Relaxed structures from a DFT study of HexSH adsorbed on bare Mo(110)

They can include metastable forms and reference structures, such as a clean host or a free molecule. Learned potentials proposed many of the starting structures, and made any amorphous part.

A slab (C6H14Mo64S), relaxed in r2SCAN+rVV10 with the first 32 atoms held:
85
Lattice="10.8912 0 0 -3.6304 10.2683 0 0 0 31" pbc="T T F"
Mo 0.908 1.284 5
Mo 3.63 1.284 5
Mo 6.353 1.284 5
Mo 9.076 1.284 5
Mo 0 3.851 5
Mo 2.723 3.851 5
Mo 5.446 3.851 5
Mo 8.168 3.851 5
Mo -0.908 6.418 5
Mo 1.815 6.418 5
Mo 4.538 6.418 5
Mo 7.261 6.418 5
Mo -1.815 8.985 5
Mo 0.908 8.985 5
Mo 3.63 8.985 5
Mo 6.353 8.985 5
Mo 0 0 7.223
Mo 2.723 0 7.223
Mo 5.446 0 7.223
Mo 8.168 0 7.223
Mo -0.908 2.567 7.223
Mo 1.815 2.567 7.223
Mo 4.538 2.567 7.223
Mo 7.261 2.567 7.223
Mo -1.815 5.134 7.223
Mo 0.908 5.134 7.223
Mo 3.63 5.134 7.223
Mo 6.353 5.134 7.223
Mo -2.723 7.701 7.223
Mo 0 7.701 7.223
Mo 2.723 7.701 7.223
Mo 5.446 7.701 7.223
Mo 3.633 1.266 9.444
Mo 8.174 3.849 9.45
Mo -0.002 3.856 9.449
Mo 4.541 6.435 9.438
Mo 0.905 1.286 9.455
Mo 6.345 1.283 9.459
Mo 9.079 1.285 9.456
Mo 2.734 3.846 9.461
Mo 5.438 3.853 9.465
Mo -0.909 6.419 9.453
Mo 1.818 6.415 9.454
Mo 7.261 6.415 9.457
Mo -1.815 8.982 9.459
Mo 0.906 8.983 9.451
Mo 3.629 8.983 9.453
Mo 6.354 8.987 9.458
Mo 5.449 0.01 11.592
Mo 8.172 0.004 11.594
Mo 1.791 2.549 11.55
Mo 7.286 2.565 11.597
Mo 9.973 2.566 11.598
Mo 0.885 5.132 11.592
Mo 6.38 5.143 11.56
Mo 9.073 5.125 11.587
Mo 3.591 5.158 11.641
Mo -0.003 7.705 11.61
Mo 2.738 7.704 11.574
Mo 5.445 7.708 11.59
Mo 8.156 7.706 11.586
Mo -3.63 10.264 11.596
Mo -0.903 10.266 11.581
Mo 4.586 2.54 11.666
S 4.026 3.837 13.644
H 0.377 7.728 13.872
H 1.632 5.608 13.996
H 1.981 2.914 14.428
H 5.01 4.178 14.525
H -0.93 7.087 14.875
C 0.018 7.631 14.923
H -0.937 9.574 14.902
C 2.808 3.397 14.962
H 0.358 4.883 14.98
C 1.297 5.444 15.039
H 0.748 9.601 15.434
C -0.183 9.029 15.477
H 3.313 2.646 15.572
C 1.065 6.812 15.664
H 2.012 7.367 15.674
C 2.351 4.611 15.758
H 3.221 5.236 15.997
H -0.513 8.991 16.519
H 1.956 4.263 16.719
H 0.76 6.698 16.713

A slab (C6H14Mo64S), relaxed in r2SCAN+rVV10 with the first 32 atoms held:
85
Lattice="10.8912 0 0 -3.6304 10.2683 0 0 0 31" pbc="T T F"
Mo 0.908 1.284 5
Mo 3.63 1.284 5
Mo 6.353 1.284 5
Mo 9.076 1.284 5
Mo 0 3.851 5
Mo 2.723 3.851 5
Mo 5.446 3.851 5
Mo 8.168 3.851 5
Mo -0.908 6.418 5
Mo 1.815 6.418 5
Mo 4.538 6.418 5
Mo 7.261 6.418 5
Mo -1.815 8.985 5
Mo 0.908 8.985 5
Mo 3.63 8.985 5
Mo 6.353 8.985 5
Mo 0 0 7.223
Mo 2.723 0 7.223
Mo 5.446 0 7.223
Mo 8.168 0 7.223
Mo -0.908 2.567 7.223
Mo 1.815 2.567 7.223
Mo 4.538 2.567 7.223
Mo 7.261 2.567 7.223
Mo -1.815 5.134 7.223
Mo 0.908 5.134 7.223
Mo 3.63 5.134 7.223
Mo 6.353 5.134 7.223
Mo -2.723 7.701 7.223
Mo 0 7.701 7.223
Mo 2.723 7.701 7.223
Mo 5.446 7.701 7.223
Mo 3.632 1.264 9.444
Mo 8.173 3.848 9.448
Mo -0.003 3.854 9.445
Mo 4.537 6.435 9.441
Mo 0.905 1.286 9.456
Mo 6.346 1.285 9.457
Mo 9.078 1.283 9.453
Mo 2.734 3.846 9.463
Mo 5.438 3.854 9.465
Mo -0.909 6.42 9.451
Mo 1.82 6.415 9.451
Mo 7.261 6.415 9.458
Mo -1.817 8.982 9.46
Mo 0.907 8.982 9.453
Mo 3.629 8.986 9.451
Mo 6.355 8.986 9.458
Mo 5.446 0.009 11.594
Mo 8.168 0.002 11.591
Mo 1.791 2.558 11.557
Mo 7.287 2.565 11.592
Mo 9.975 2.568 11.595
Mo -1.808 5.127 11.588
Mo 0.884 5.129 11.581
Mo 6.378 5.143 11.555
Mo 0.004 7.7 11.593
Mo 2.728 7.697 11.587
Mo 5.442 7.709 11.586
Mo 8.16 7.709 11.591
Mo -3.628 10.266 11.593
Mo -0.901 10.262 11.584
Mo 4.584 2.542 11.662
Mo 3.58 5.164 11.652
S 4.082 3.857 13.644
H 0.263 7.408 14.244
H 1.945 3.271 14.474
H 5.101 4.177 14.491
H -1.924 6.116 14.488
H 0.416 5 14.592
H 2.595 6.21 14.741
C 2.896 3.431 14.992
H -2.08 7.806 14.965
C -1.59 6.862 15.219
C -0.076 6.992 15.21
H 3.242 2.474 15.389
C 0.63 5.663 15.445
C 2.133 5.807 15.652
H 0.243 7.721 15.964
C 2.825 4.508 16.062
H -1.951 6.544 16.201
H 0.188 5.172 16.323
H 3.842 4.721 16.413
H 2.31 6.549 16.437
H 2.299 4.075 16.921

A slab (C6H14Mo64S), relaxed in r2SCAN+rVV10 with the first 32 atoms held:
85
Lattice="10.8912 0 0 -3.6304 10.2683 0 0 0 31" pbc="T T F"
Mo 0.908 1.284 5
Mo 3.63 1.284 5
Mo 6.353 1.284 5
Mo 9.076 1.284 5
Mo 0 3.851 5
Mo 2.723 3.851 5
Mo 5.446 3.851 5
Mo 8.168 3.851 5
Mo -0.908 6.418 5
Mo 1.815 6.418 5
Mo 4.538 6.418 5
Mo 7.261 6.418 5
Mo -1.815 8.985 5
Mo 0.908 8.985 5
Mo 3.63 8.985 5
Mo 6.353 8.985 5
Mo 0 0 7.223
Mo 2.723 0 7.223
Mo 5.446 0 7.223
Mo 8.168 0 7.223
Mo -0.908 2.567 7.223
Mo 1.815 2.567 7.223
Mo 4.538 2.567 7.223
Mo 7.261 2.567 7.223
Mo -1.815 5.134 7.223
Mo 0.908 5.134 7.223
Mo 3.63 5.134 7.223
Mo 6.353 5.134 7.223
Mo -2.723 7.701 7.223
Mo 0 7.701 7.223
Mo 2.723 7.701 7.223
Mo 5.446 7.701 7.223
Mo 2.723 3.83 9.44
Mo -0.91 6.421 9.446
Mo 7.268 6.416 9.448
Mo 3.629 9 9.444
Mo 0.906 1.282 9.457
Mo 3.631 1.279 9.452
Mo 6.354 1.283 9.451
Mo 9.076 1.285 9.456
Mo 5.44 3.849 9.455
Mo 8.17 3.849 9.453
Mo -0.004 3.854 9.455
Mo 1.827 6.413 9.465
Mo 4.531 6.42 9.463
Mo -1.816 8.987 9.455
Mo 0.913 8.984 9.456
Mo 6.354 8.981 9.459
Mo 8.162 0.007 11.59
Mo 10.877 0.004 11.582
Mo -0.906 2.563 11.593
Mo 1.818 2.567 11.573
Mo 4.544 2.574 11.586
Mo 7.263 2.569 11.592
Mo 0.883 5.128 11.56
Mo 3.681 5.106 11.649
Mo 6.386 5.13 11.592
Mo 9.069 5.137 11.597
Mo -2.717 7.693 11.593
Mo -0.019 7.696 11.584
Mo 5.473 7.71 11.554
Mo -0.912 10.265 11.61
Mo 1.824 10.264 11.589
Mo 2.678 7.725 11.662
S 3.227 6.395 13.641
H -1.18 9.966 14.013
H 4.269 6.695 14.467
H 4.872 0.21 14.597
H 1.085 5.986 14.555
H 0.457 8.15 14.581
H 2.662 1.329 14.692
C 2.747 0.264 14.917
C 2.08 5.901 15.002
H 2.285 4.846 15.193
H 2.801 8.634 15.313
C 0.516 10.141 15.352
C 0.67 8.639 15.544
H 1.995 0.007 15.669
C 2.06 8.257 16.029
C 2.26 6.759 16.243
H -0.086 8.271 16.249
H 4.409 0.395 16.279
H 3.255 6.573 16.66
H 1.545 6.394 16.99
H 2.266 8.771 16.973

A slab (C6H14Mo64S), relaxed in r2SCAN+rVV10 with the first 32 atoms held:
85
Lattice="10.8912 0 0 -3.6304 10.2683 0 0 0 31" pbc="T T F"
Mo 0.908 1.284 5
Mo 3.63 1.284 5
Mo 6.353 1.284 5
Mo 9.076 1.284 5
Mo 0 3.851 5
Mo 2.723 3.851 5
Mo 5.446 3.851 5
Mo 8.168 3.851 5
Mo -0.908 6.418 5
Mo 1.815 6.418 5
Mo 4.538 6.418 5
Mo 7.261 6.418 5
Mo -1.815 8.985 5
Mo 0.908 8.985 5
Mo 3.63 8.985 5
Mo 6.353 8.985 5
Mo 0 0 7.223
Mo 2.723 0 7.223
Mo 5.446 0 7.223
Mo 8.168 0 7.223
Mo -0.908 2.567 7.223
Mo 1.815 2.567 7.223
Mo 4.538 2.567 7.223
Mo 7.261 2.567 7.223
Mo -1.815 5.134 7.223
Mo 0.908 5.134 7.223
Mo 3.63 5.134 7.223
Mo 6.353 5.134 7.223
Mo -2.723 7.701 7.223
Mo 0 7.701 7.223
Mo 2.723 7.701 7.223
Mo 5.446 7.701 7.223
Mo 3.63 1.264 9.441
Mo 8.176 3.849 9.448
Mo -0.002 3.854 9.446
Mo 4.536 6.434 9.444
Mo 0.904 1.288 9.455
Mo 6.347 1.282 9.455
Mo 9.078 1.283 9.453
Mo 2.734 3.846 9.465
Mo 5.438 3.853 9.463
Mo -0.908 6.42 9.455
Mo 1.82 6.417 9.455
Mo 7.262 6.414 9.459
Mo -1.817 8.983 9.457
Mo 0.908 8.981 9.452
Mo 3.631 8.985 9.451
Mo 6.353 8.987 9.456
Mo 2.725 0.001 11.573
Mo 5.452 0.009 11.585
Mo 8.171 0.002 11.592
Mo 1.791 2.562 11.561
Mo 7.293 2.563 11.592
Mo 9.977 2.571 11.597
Mo -1.809 5.127 11.593
Mo 0.889 5.13 11.585
Mo 6.381 5.144 11.554
Mo -0.004 7.699 11.608
Mo 2.731 7.698 11.589
Mo 5.44 7.71 11.589
Mo 8.154 7.706 11.582
Mo -3.628 10.265 11.593
Mo 4.588 2.541 11.651
Mo 3.586 5.16 11.661
S 4.142 3.841 13.642
H -0.296 7.437 14.025
H 5.187 4.148 14.461
H 2.001 3.458 14.568
H 1.354 5.626 14.585
H 2.13 7.96 14.58
H -0.085 9.069 14.7
C 0.008 8.005 14.925
C 2.995 3.375 15.013
H 3.196 2.324 15.223
H 3.706 6.117 15.275
C 1.415 7.621 15.345
C 1.579 6.122 15.542
H -0.733 7.745 15.687
C 2.978 5.748 16.008
C 3.184 4.253 16.239
H 0.835 5.755 16.261
H 1.686 8.149 16.267
H 4.184 4.076 16.65
H 3.198 6.274 16.943
H 2.478 3.897 16.999

A slab (C6H14Mo64S), relaxed in r2SCAN+rVV10 with the first 32 atoms held:
85
Lattice="10.8912 0 0 -3.6304 10.2683 0 0 0 31" pbc="T T F"
Mo 0.908 1.284 5
Mo 3.63 1.284 5
Mo 6.353 1.284 5
Mo 9.076 1.284 5
Mo 0 3.851 5
Mo 2.723 3.851 5
Mo 5.446 3.851 5
Mo 8.168 3.851 5
Mo -0.908 6.418 5
Mo 1.815 6.418 5
Mo 4.538 6.418 5
Mo 7.261 6.418 5
Mo -1.815 8.985 5
Mo 0.908 8.985 5
Mo 3.63 8.985 5
Mo 6.353 8.985 5
Mo 0 0 7.223
Mo 2.723 0 7.223
Mo 5.446 0 7.223
Mo 8.168 0 7.223
Mo -0.908 2.567 7.223
Mo 1.815 2.567 7.223
Mo 4.538 2.567 7.223
Mo 7.261 2.567 7.223
Mo -1.815 5.134 7.223
Mo 0.908 5.134 7.223
Mo 3.63 5.134 7.223
Mo 6.353 5.134 7.223
Mo -2.723 7.701 7.223
Mo 0 7.701 7.223
Mo 2.723 7.701 7.223
Mo 5.446 7.701 7.223
Mo 9.096 1.319 9.406
Mo 5.447 3.844 9.448
Mo 1.789 6.391 9.411
Mo -1.808 8.986 9.449
Mo 3.631 8.984 9.437
Mo 0.915 1.282 9.456
Mo 3.647 1.273 9.467
Mo 6.358 1.28 9.465
Mo 2.728 3.845 9.457
Mo 0 3.853 9.454
Mo 8.164 3.855 9.454
Mo -0.914 6.422 9.456
Mo 4.528 6.424 9.466
Mo 7.243 6.427 9.471
Mo 0.915 8.982 9.466
Mo 6.345 8.99 9.465
Mo 0.001 0.01 11.578
Mo 8.204 0.06 11.572
Mo -0.9 2.571 11.581
Mo 1.808 2.565 11.579
Mo 4.564 2.557 11.6
Mo 7.271 2.592 11.587
Mo -1.79 5.118 11.588
Mo 0.904 5.122 11.581
Mo 3.619 5.138 11.571
Mo 6.353 5.146 11.612
Mo -0.022 7.689 11.595
Mo 2.673 7.653 11.579
Mo 8.156 7.705 11.623
Mo -0.893 10.238 11.586
Mo 5.439 0.005 11.66
Mo 5.438 7.71 11.706
H 6.728 6.794 12.779
S 3.794 8.882 13.306
H 4.191 2.651 14.015
H 5.555 0.607 14.228
H 5.044 4.933 14.711
H 6.524 2.837 14.823
H 7.992 0.883 14.938
H 3.298 4.765 14.922
C 4.396 2.9 15.079
C 3.794 9.1 15.151
C 5.862 0.84 15.263
C 4.268 4.4 15.271
C 5.763 2.347 15.448
C 7.262 0.297 15.511
H 2.98 8.473 15.519
H 4.751 8.69 15.476
H 3.611 2.373 15.632
H 5.139 0.327 15.907
H 4.371 4.67 16.326
H 6.002 2.613 16.486
H 7.527 0.42 16.567

A slab (C6H14Mo64S), relaxed in rev-vdW-DF2 with the first 32 atoms held:
85
Lattice="10.9054 0 0 -3.6351 10.2817 0 0 0 31.0403" pbc="T T F"
Mo 0.909 1.286 5.006
Mo 3.635 1.286 5.006
Mo 6.361 1.286 5.006
Mo 9.088 1.286 5.006
Mo 0 3.856 5.006
Mo 2.727 3.856 5.006
Mo 5.453 3.856 5.006
Mo 8.179 3.856 5.006
Mo -0.909 6.426 5.006
Mo 1.817 6.426 5.006
Mo 4.544 6.426 5.006
Mo 7.27 6.426 5.006
Mo -1.817 8.997 5.006
Mo 0.909 8.997 5.006
Mo 3.635 8.997 5.006
Mo 6.361 8.997 5.006
Mo 0 0 7.232
Mo 2.727 0 7.232
Mo 5.453 0 7.232
Mo 8.179 0 7.232
Mo -0.909 2.57 7.232
Mo 1.817 2.57 7.232
Mo 4.544 2.57 7.232
Mo 7.27 2.57 7.232
Mo -1.817 5.141 7.232
Mo 0.909 5.141 7.232
Mo 3.635 5.141 7.232
Mo 6.361 5.141 7.232
Mo -2.727 7.711 7.232
Mo 0 7.711 7.232
Mo 2.727 7.711 7.232
Mo 5.453 7.711 7.232
Mo 0.905 1.286 9.465
Mo 3.638 1.268 9.454
Mo 6.353 1.286 9.469
Mo 9.091 1.286 9.465
Mo 2.739 3.85 9.473
Mo -0.002 3.86 9.459
Mo 5.443 3.858 9.476
Mo 8.185 3.854 9.46
Mo -0.911 6.428 9.463
Mo 1.823 6.423 9.465
Mo 4.546 6.442 9.451
Mo 7.271 6.423 9.467
Mo -1.818 8.996 9.469
Mo 0.908 8.994 9.462
Mo 3.634 8.996 9.463
Mo 6.362 8.997 9.469
Mo 5.455 0.007 11.608
Mo 8.181 0.003 11.606
Mo 1.794 2.552 11.564
Mo 7.298 2.568 11.608
Mo 9.988 2.571 11.611
Mo 0.886 5.139 11.603
Mo 9.089 5.134 11.603
Mo 6.389 5.154 11.57
Mo 0 7.713 11.615
Mo 2.739 7.714 11.593
Mo 5.452 7.717 11.603
Mo 8.17 7.715 11.6
Mo -3.635 10.278 11.608
Mo -0.906 10.279 11.595
Mo 4.595 2.54 11.676
Mo 3.59 5.169 11.657
S 4.06 3.849 13.662
H 0.232 7.678 13.975
H 1.603 5.589 14.066
H 2.019 2.936 14.511
H 5.072 4.205 14.527
C 2.866 3.422 15.025
C 1.344 5.47 15.143
C 0.025 7.647 15.077
H -0.941 9.597 15.06
H 0.393 4.909 15.171
H -0.926 7.097 15.178
H 0.805 9.651 15.397
H 3.391 2.668 15.631
H 2.105 7.432 15.613
C -0.119 9.078 15.577
C 1.161 6.866 15.731
C 2.443 4.652 15.823
H 3.326 5.29 16.008
H -0.329 9.098 16.659
H 2.098 4.32 16.818
H 0.976 6.796 16.82

A slab (C6H14Mo64S), relaxed in vdW-DF2 with the first 32 atoms held:
85
Lattice="11.1831 0 0 -3.7277 10.5435 0 0 0 31.8308" pbc="T T F"
Mo 0.932 1.318 5.134
Mo 3.727 1.318 5.134
Mo 6.523 1.318 5.134
Mo 9.319 1.318 5.134
Mo 0 3.954 5.134
Mo 2.796 3.954 5.134
Mo 5.592 3.954 5.134
Mo 8.387 3.954 5.134
Mo -0.932 6.59 5.134
Mo 1.864 6.59 5.134
Mo 4.66 6.59 5.134
Mo 7.456 6.59 5.134
Mo -1.864 9.226 5.134
Mo 0.932 9.226 5.134
Mo 3.727 9.226 5.134
Mo 6.523 9.226 5.134
Mo 0 0 7.417
Mo 2.796 0 7.417
Mo 5.592 0 7.417
Mo 8.387 0 7.417
Mo -0.932 2.636 7.417
Mo 1.864 2.636 7.417
Mo 4.66 2.636 7.417
Mo 7.456 2.636 7.417
Mo -1.864 5.272 7.417
Mo 0.932 5.272 7.417
Mo 3.727 5.272 7.417
Mo 6.523 5.272 7.417
Mo -2.796 7.907 7.417
Mo 0 7.907 7.417
Mo 2.796 7.907 7.417
Mo 5.592 7.907 7.417
Mo 0.928 1.32 9.709
Mo 3.731 1.301 9.701
Mo 6.512 1.323 9.713
Mo 9.322 1.317 9.707
Mo 2.813 3.948 9.724
Mo -0.004 3.959 9.701
Mo 5.579 3.956 9.725
Mo 8.394 3.951 9.701
Mo -0.934 6.592 9.706
Mo 1.872 6.585 9.707
Mo 4.659 6.604 9.7
Mo 7.458 6.587 9.71
Mo -1.865 9.227 9.713
Mo 0.932 9.224 9.707
Mo 3.726 9.226 9.708
Mo 6.524 9.225 9.713
Mo 5.587 0.013 11.906
Mo 8.385 0.003 11.901
Mo 1.83 2.61 11.856
Mo 7.486 2.632 11.9
Mo 10.242 2.638 11.906
Mo -1.858 5.268 11.902
Mo 0.907 5.272 11.892
Mo 6.563 5.296 11.857
Mo -2.798 7.917 11.902
Mo 0.003 7.908 11.899
Mo 2.808 7.903 11.896
Mo 5.594 7.915 11.899
Mo -0.931 10.538 11.896
Mo 7.455 10.536 11.905
Mo 4.717 2.601 11.986
Mo 3.669 5.308 11.969
S 4.215 3.97 14.075
H 1.693 5.74 14.711
H 0.229 7.814 14.774
H 5.266 4.34 14.867
H 2.2 3.098 15.1
C 3.076 3.567 15.551
C 1.562 5.645 15.797
H 0.624 5.097 15.946
C 0.226 7.84 15.874
H -0.694 9.82 15.942
H 1.073 9.848 15.98
H 3.629 2.818 16.119
H 2.364 7.621 16.144
H -0.693 7.327 16.182
C 0.189 9.308 16.335
C 2.728 4.816 16.379
C 1.452 7.062 16.393
H 3.622 5.445 16.48
H 2.475 4.491 17.395
H 0.165 9.378 17.426
H 1.41 7.006 17.489

A slab (C6H14Mo64S), relaxed in rev-vdW-DF2 with the first 32 atoms held:
85
Lattice="10.9054 0 0 -3.6351 10.2817 0 0 0 31.0403" pbc="T T F"
Mo 0.909 1.286 5.006
Mo 3.635 1.286 5.006
Mo 6.361 1.286 5.006
Mo 9.088 1.286 5.006
Mo 0 3.856 5.006
Mo 2.727 3.856 5.006
Mo 5.453 3.856 5.006
Mo 8.179 3.856 5.006
Mo -0.909 6.426 5.006
Mo 1.817 6.426 5.006
Mo 4.544 6.426 5.006
Mo 7.27 6.426 5.006
Mo -1.817 8.997 5.006
Mo 0.909 8.997 5.006
Mo 3.635 8.997 5.006
Mo 6.361 8.997 5.006
Mo 0 0 7.232
Mo 2.727 0 7.232
Mo 5.453 0 7.232
Mo 8.179 0 7.232
Mo -0.909 2.57 7.232
Mo 1.817 2.57 7.232
Mo 4.544 2.57 7.232
Mo 7.27 2.57 7.232
Mo -1.817 5.141 7.232
Mo 0.909 5.141 7.232
Mo 3.635 5.141 7.232
Mo 6.361 5.141 7.232
Mo -2.727 7.711 7.232
Mo 0 7.711 7.232
Mo 2.727 7.711 7.232
Mo 5.453 7.711 7.232
Mo 9.103 1.318 9.418
Mo 1.791 6.404 9.424
Mo 0.913 1.282 9.466
Mo 3.646 1.278 9.473
Mo 6.367 1.282 9.475
Mo 5.455 3.85 9.457
Mo 0 3.857 9.466
Mo 2.731 3.852 9.467
Mo 8.176 3.857 9.463
Mo -0.912 6.429 9.464
Mo 4.533 6.434 9.477
Mo 7.257 6.433 9.476
Mo -1.811 8.996 9.457
Mo 0.915 8.992 9.476
Mo 3.64 8.992 9.454
Mo 6.351 9.002 9.477
Mo 0.002 0.011 11.589
Mo 5.412 0.029 11.644
Mo 8.195 0.049 11.597
Mo -0.904 2.57 11.597
Mo 1.81 2.57 11.596
Mo 4.56 2.569 11.615
Mo 7.28 2.586 11.603
Mo -1.794 5.124 11.599
Mo 0.908 5.133 11.598
Mo 3.623 5.14 11.582
Mo 6.366 5.138 11.627
Mo -2.723 7.711 11.632
Mo -0.015 7.701 11.61
Mo 2.677 7.684 11.604
Mo -0.905 10.26 11.604
Mo 5.477 7.696 11.712
H 6.759 6.786 12.799
S 3.944 8.786 13.338
H 4.32 2.571 14.135
H 5.724 0.487 14.283
H 6.697 2.726 14.841
H 5.222 4.847 14.797
H 8.182 0.774 14.983
H 3.482 4.697 15.128
C 4.574 2.809 15.197
C 3.985 8.994 15.197
C 6.043 0.726 15.322
C 4.476 4.314 15.41
C 5.955 2.239 15.505
H 4.961 8.59 15.5
C 7.45 0.179 15.561
H 3.18 8.351 15.582
H 3.804 2.284 15.79
H 5.32 0.214 15.981
H 6.246 2.508 16.538
H 4.656 4.577 16.465
H 7.722 0.302 16.625

A slab (C6H14Mo64S), relaxed in vdW-DF2 with the first 32 atoms held:
85
Lattice="11.1831 0 0 -3.7277 10.5435 0 0 0 31.8308" pbc="T T F"
Mo 0.932 1.318 5.134
Mo 3.727 1.318 5.134
Mo 6.523 1.318 5.134
Mo 9.319 1.318 5.134
Mo 0 3.954 5.134
Mo 2.796 3.954 5.134
Mo 5.592 3.954 5.134
Mo 8.387 3.954 5.134
Mo -0.932 6.59 5.134
Mo 1.864 6.59 5.134
Mo 4.66 6.59 5.134
Mo 7.456 6.59 5.134
Mo -1.864 9.226 5.134
Mo 0.932 9.226 5.134
Mo 3.727 9.226 5.134
Mo 6.523 9.226 5.134
Mo 0 0 7.417
Mo 2.796 0 7.417
Mo 5.592 0 7.417
Mo 8.387 0 7.417
Mo -0.932 2.636 7.417
Mo 1.864 2.636 7.417
Mo 4.66 2.636 7.417
Mo 7.456 2.636 7.417
Mo -1.864 5.272 7.417
Mo 0.932 5.272 7.417
Mo 3.727 5.272 7.417
Mo 6.523 5.272 7.417
Mo -2.796 7.907 7.417
Mo 0 7.907 7.417
Mo 2.796 7.907 7.417
Mo 5.592 7.907 7.417
Mo 0.936 1.315 9.711
Mo 3.732 1.315 9.709
Mo 6.532 1.315 9.715
Mo 9.329 1.348 9.666
Mo 5.596 3.949 9.699
Mo 0.002 3.955 9.71
Mo 2.799 3.952 9.712
Mo 8.385 3.954 9.707
Mo -0.934 6.592 9.708
Mo 1.84 6.575 9.675
Mo 4.648 6.599 9.723
Mo 7.445 6.596 9.715
Mo -1.857 9.223 9.7
Mo 0.938 9.22 9.717
Mo 3.736 9.218 9.713
Mo 6.511 9.233 9.723
Mo 0.001 0.016 11.878
Mo 5.521 0.05 11.911
Mo 8.394 0.041 11.918
Mo -0.928 2.634 11.896
Mo 1.86 2.636 11.899
Mo 4.675 2.641 11.903
Mo 7.468 2.638 11.898
Mo -1.834 5.249 11.891
Mo 0.932 5.264 11.898
Mo 3.714 5.264 11.876
Mo 6.528 5.264 11.926
Mo -2.784 7.906 11.929
Mo -0.005 7.898 11.905
Mo 2.749 7.888 11.925
Mo -0.932 10.526 11.904
Mo 5.639 7.876 11.999
H 6.932 6.962 13.097
S 4.144 8.95 13.729
H 6.241 0.454 15.011
H 4.931 2.627 15.066
H 7.423 2.623 15.389
H 6.096 4.848 15.39
H 8.807 0.565 15.467
C 4.376 9.08 15.63
H 5.332 8.593 15.821
C 6.695 0.676 15.984
C 5.375 2.89 16.036
H 4.458 4.877 16.049
C 8.084 0.005 16.072
H 3.565 8.489 16.056
C 6.753 2.208 16.154
C 5.447 4.423 16.162
H 6.031 0.24 16.74
H 4.7 2.486 16.8
H 8.448 0.048 17.106
H 7.204 2.456 17.125
H 5.847 4.72 17.136
